Relaxed crystal structures

Rh5Pt (Cmmm), relaxed in r2SCAN:
{"group": "Cmmm", "cell": {"a": 3.821, "b": 11.479, "c": 3.823}, "sites": [["Rh", "2a", 0, 0, 0], ["Rh", "4i", 0, 0.3318, 0], ["Rh", "4j", 0, 0.1696, 0.5], ["Pt", "2c", 0.5, 0, 0.5]]}

CrRh2Pt (P4/mmm), relaxed in r2SCAN:
{"group": "P4/mmm", "cell": {"a": 3.829, "c": 3.818}, "sites": [["Cr", "1a", 0, 0, 0], ["Pt", "1c", 0.5, 0.5, 0], ["Rh", "2e", 0, 0.5, 0.5]]}

VRh2Pt (P4/mmm), relaxed in r2SCAN:
{"group": "P4/mmm", "cell": {"a": 3.834, "c": 3.771}, "sites": [["V", "1a", 0, 0, 0], ["Pt", "1c", 0.5, 0.5, 0], ["Rh", "2e", 0, 0.5, 0.5]]}

Co3Rh4Pt (P4/mmm), relaxed in r2SCAN:
{"group": "P4/mmm", "cell": {"a": 3.805, "c": 7.269}, "sites": [["Co", "1a", 0, 0, 0], ["Co", "1c", 0.5, 0.5, 0], ["Co", "1b", 0, 0, 0.5], ["Pt", "1d", 0.5, 0.5, 0.5], ["Rh", "4i", 0, 0.5, 0.2392]]}

Co3Rh4Pt (P-6m2), relaxed in r2SCAN:
{"group": "P-6m2", "cell": {"a": 5.337, "c": 4.272}, "sites": [["Pt", "1a", 0, 0, 0], ["Co", "3j", 0.5025, 0.4975, 0], ["Rh", "1d", "1/3", "2/3", 0.5], ["Rh", "3k", 0.8296, 0.1704, 0.5]]}

Co3Rh4Pt (R-3m), relaxed in r2SCAN:
{"group": "R-3m", "cell": {"a": 5.31, "c": 12.934}, "sites": [["Pt", "3a", 0, 0, 0], ["Co", "9e", 0.5, 0, 0], ["Rh", "3b", 0, 0, 0.5], ["Rh", "9d", 0.5, 0, 0.5]]}

Co3Rh4Pt (P63/mmc), relaxed in r2SCAN:
{"group": "P6_3/mmc", "cell": {"a": 5.321, "c": 8.587}, "sites": [["Rh", "2a", 0, 0, 0], ["Rh", "6g", 0.5, 0, 0], ["Pt", "2c", "1/3", "2/3", 0.25], ["Co", "6h", 0.8325, 0.665, 0.25]]}

Co4Rh5Pt (Amm2), relaxed in r2SCAN:
{"group": "Amm2", "cell": {"a": 4.244, "b": 13.322, "c": 4.615}, "sites": [["Pt", "2a", 0, 0, 0], ["Co", "4d", 0, 0.2033, -0.0061], ["Co", "4d", 0, 0.3965, 0.0002], ["Rh", "2b", 0.5, 0, 0.3417], ["Rh", "4e", 0.5, 0.2, 0.3296], ["Rh", "4e", 0.5, 0.3966, 0.3259]]}

Co4Rh5Pt (Amm2), relaxed in PBEsol:
{"group": "Amm2", "cell": {"a": 4.214, "b": 13.212, "c": 4.569}, "sites": [["Pt", "2a", 0, 0, 0], ["Co", "4d", 0, 0.2029, -0.0011], ["Co", "4d", 0, 0.3953, 0.0012], ["Rh", "2b", 0.5, 0, 0.3429], ["Rh", "4e", 0.5, 0.2002, 0.3324], ["Rh", "4e", 0.5, 0.3969, 0.3299]]}

Co4Rh5Pt (P-3m1), relaxed in r2SCAN:
{"group": "P-3m1", "cell": {"a": 2.655, "c": 21.143}, "sites": [["Rh", "1a", 0, 0, 0], ["Rh", "2d", "1/3", "2/3", 0.1037], ["Rh", "2d", "2/3", "1/3", 0.2098], ["Co", "2c", 0, 0, 0.3083], ["Co", "2d", "2/3", "1/3", 0.3966], ["Pt", "1b", 0, 0, 0.5]]}

Co4Rh5Pt (C2221), relaxed in r2SCAN:
{"group": "C222_1", "cell": {"a": 8.997, "b": 9.035, "c": 6.395}, "sites": [["Co", "8c", 0.1259, 0.1871, 0.1889], ["Co", "8c", 0.1892, 0.3743, 0.9382], ["Rh", "4a", 0.9513, 0, 0], ["Rh", "8c", 0.0869, 0.2864, 0.5773], ["Rh", "8c", 0.2097, 0.0873, 0.8277], ["Pt", "4b", 0, 0.4521, 0.25]]}
